Relaxed point defects in MgPt2 (Fd-3m)

Each is one defect in a periodic cell, named by the atoms that it adds and removes. Nearby atoms may have rearranged, and its site needn't be the most stable one. Unless it was free, the lattice is the bulk crystal's, which may come from another functional.

One Mg vacancy (Mg15Pt32), relaxed in r2SCAN:
47
Lattice="7.4468 0 -7.4468 -7.4468 -7.4468 0 0 7.4468 -7.4468" pbc="T T T"
Mg -0.931 -0.931 -11.895
Mg 1.387 1.387 -10.696
Mg 4.198 4.198 -10.696
Pt -0.004 -1.858 -9.304
Pt -1.858 -0.004 -9.304
Pt 3.752 1.833 -9.257
Pt 1.833 3.752 -9.257
Mg -0.931 -4.448 -8.378
Mg -4.448 -0.931 -8.378
Mg 2.587 -0.931 -8.378
Mg -0.931 2.587 -8.378
Pt -1.858 -1.858 -7.451
Pt -0.004 -0.004 -7.451
Pt -3.723 -3.723 -7.442
Pt 1.861 1.861 -7.442
Mg 4.699 0.886 -6.561
Mg 0.886 4.699 -6.561
Mg 1.387 -3.249 -6.059
Mg -3.249 1.387 -6.059
Pt -0.051 -5.614 -5.614
Pt -1.867 -3.723 -5.585
Pt -3.723 -1.867 -5.585
Pt 3.752 -1.81 -5.614
Pt -5.614 -0.051 -5.614
Pt 1.861 0.005 -5.585
Pt 0.005 1.861 -5.585
Pt -1.81 3.752 -5.614
Mg -0.931 -0.931 -4.86
Mg -4.654 -4.654 -4.654
Pt -3.723 -7.442 -3.723
Pt -1.867 -5.585 -3.723
Pt -7.442 -3.723 -3.723
Pt -0.051 -3.695 -3.695
Pt -5.585 -1.867 -3.723
Pt 1.833 -1.81 -3.695
Pt -3.695 -0.051 -3.695
Pt -1.81 1.833 -3.695
Mg -2.748 -2.748 -2.748
Mg 0.886 0.886 -2.748
Pt -3.723 -5.585 -1.867
Pt -5.585 -3.723 -1.867
Pt -0.004 -1.857 -1.857
Pt -1.857 -0.004 -1.857
Pt -5.614 -5.614 -0.051
Pt -3.695 -3.695 -0.051
Pt -1.857 -1.857 -0.004
Pt -0.004 -0.004 -0.004
